Relaxed structures: Fm-3m Pd(111) on P-3m1 La2O2S(0001)

9 cells of Pd(111) on 4 of La2O2S(0001), with [01-1] along [11-20]; the film is strained by −2.2% and −2.2% in the plane and +2.4% along its normal. The learned potential PET-MAD placed the film on the substrate, for up to three pairs of terminations. DFT then relaxed up to 6 Å on each side of the interface, with the rest of the substrate held and the rest of the film rigid, and the same atoms of each slab alone.

The interface (La24O24Pd54S12), relaxed in r2SCAN+rVV10:
114
Lattice="8.0848 0 0 -4.0424 7.0017 0 0 0 46.08" pbc="T T F"
O -0.005 2.33 6.759
O 4.037 2.33 6.759
O -2.026 5.831 6.759
O 2.016 5.831 6.759
La 2.015 1.164 7.327
La 6.057 1.164 7.327
La -0.006 4.665 7.327
La 4.036 4.665 7.327
S 4.037 0.001 9.295
S 8.08 0.001 9.295
S 2.016 3.501 9.295
S 6.059 3.501 9.295
La -0.007 2.331 11.252
La 4.035 2.331 11.252
La -2.028 5.832 11.252
La 2.014 5.832 11.252
O 2.021 1.167 11.884
O 6.064 1.167 11.884
O 0 4.668 11.884
O 4.042 4.668 11.884
O 0 2.334 13.664
O 4.042 2.334 13.664
O -2.021 5.835 13.664
O 2.021 5.835 13.664
La 2.021 1.167 14.299
La 6.064 1.167 14.299
La 0 4.668 14.299
La 4.042 4.668 14.299
S 0 0 16.24
S 4.042 0 16.24
S -2.021 3.501 16.24
S 2.021 3.501 16.24
La 0 2.334 18.181
La 4.042 2.334 18.181
La -2.021 5.835 18.181
La 2.021 5.835 18.181
O 2.021 1.167 18.816
O 6.064 1.167 18.816
O 0 4.668 18.816
O 4.042 4.668 18.816
O 0 2.334 20.596
O 4.042 2.334 20.596
O -2.021 5.835 20.596
O 2.021 5.835 20.596
La 2.017 1.165 21.231
La 6.066 1.165 21.232
La -0.001 4.668 21.23
La 4.042 4.672 21.231
S 8.084 0 23.212
S -2.007 3.51 23.157
S 2.003 3.51 23.158
S -0.001 6.983 23.156
La 4.039 2.334 24.972
La -0.003 2.353 25.166
La -2.009 5.826 25.162
La 2.004 5.827 25.164
O -0.003 4.671 25.58
O 2.074 1.197 25.682
O 6.004 1.2 25.671
O 4.042 4.602 25.683
Pd 2.666 1.516 27.714
Pd 5.44 1.515 27.709
Pd 4.052 3.917 27.714
Pd -1.333 3.882 27.907
Pd 1.352 3.874 27.917
Pd 0.003 6.194 27.902
Pd 0.003 1.537 28.033
Pd -2.711 6.22 28.022
Pd 2.702 6.212 28.034
Pd 4.045 2.32 29.918
Pd 2.705 0.003 30.216
Pd 5.38 0.002 30.218
Pd 1.37 2.316 30.233
Pd 6.72 2.321 30.22
Pd 2.71 4.638 30.234
Pd 5.381 4.639 30.219
Pd 0.002 4.654 30.242
Pd 4.045 6.987 30.317
Pd 1.359 0.767 32.526
Pd 4.048 0.776 32.469
Pd 6.733 0.767 32.516
Pd 0.002 3.094 32.514
Pd 2.717 3.086 32.474
Pd 5.382 3.088 32.47
Pd -1.347 5.432 32.512
Pd 1.352 5.433 32.513
Pd 4.046 5.421 32.527
Pd -0.029 1.559 34.792
Pd 2.666 1.559 34.792
Pd 5.361 1.559 34.792
Pd -1.376 3.893 34.792
Pd 1.319 3.893 34.792
Pd 4.014 3.893 34.792
Pd -2.724 6.227 34.792
Pd -0.029 6.227 34.792
Pd 2.666 6.227 34.792
Pd 2.67 0.002 37.071
Pd 5.365 0.002 37.071
Pd 8.06 0.002 37.071
Pd 1.323 2.336 37.071
Pd 4.017 2.336 37.071
Pd 6.712 2.336 37.071
Pd -0.025 4.67 37.071
Pd 2.67 4.67 37.071
Pd 5.365 4.67 37.071
Pd 1.321 0.783 39.379
Pd 4.016 0.783 39.379
Pd 6.711 0.783 39.379
Pd -0.026 3.117 39.379
Pd 2.668 3.117 39.379
Pd 5.363 3.117 39.379
Pd -1.374 5.451 39.379
Pd 1.321 5.451 39.379
Pd 4.016 5.451 39.379

The strained slab of Fm-3m Pd(111) alone (Pd54), relaxed in r2SCAN+rVV10:
54
Lattice="8.0848 0 0 -4.0424 7.0017 0 0 0 25.6" pbc="T T F"
Pd 0.001 1.539 7.077
Pd 2.696 1.539 7.077
Pd 5.391 1.538 7.077
Pd -1.346 3.872 7.076
Pd 1.349 3.873 7.077
Pd 4.044 3.873 7.077
Pd -2.693 6.207 7.077
Pd 0.001 6.207 7.077
Pd 2.696 6.206 7.077
Pd 1.344 2.318 9.384
Pd 4.039 2.317 9.384
Pd 6.734 2.317 9.384
Pd -0.003 4.651 9.384
Pd 2.692 4.652 9.384
Pd 5.387 4.651 9.384
Pd -1.351 6.985 9.384
Pd 1.344 6.985 9.384
Pd 4.04 6.985 9.385
Pd 1.342 0.764 11.661
Pd 4.037 0.763 11.661
Pd 6.732 0.763 11.661
Pd -0.005 3.097 11.661
Pd 2.69 3.098 11.66
Pd 5.385 3.097 11.66
Pd -1.352 5.431 11.661
Pd 1.343 5.431 11.661
Pd 4.038 5.431 11.661
Pd -0.004 1.543 13.936
Pd 2.691 1.543 13.936
Pd 5.386 1.543 13.936
Pd -1.351 3.877 13.936
Pd 1.344 3.877 13.936
Pd 4.039 3.877 13.936
Pd -2.699 6.211 13.936
Pd -0.004 6.211 13.936
Pd 2.691 6.211 13.936
Pd 1.348 2.32 16.216
Pd 4.042 2.32 16.216
Pd 6.737 2.32 16.216
Pd 0 4.654 16.216
Pd 2.695 4.654 16.216
Pd 5.39 4.654 16.216
Pd -1.347 6.988 16.216
Pd 1.348 6.988 16.216
Pd 4.043 6.988 16.216
Pd 1.346 0.767 18.524
Pd 4.041 0.767 18.524
Pd 6.736 0.767 18.524
Pd -0.001 3.101 18.524
Pd 2.694 3.101 18.524
Pd 5.388 3.101 18.524
Pd -1.349 5.435 18.524
Pd 1.346 5.435 18.524
Pd 4.041 5.435 18.524
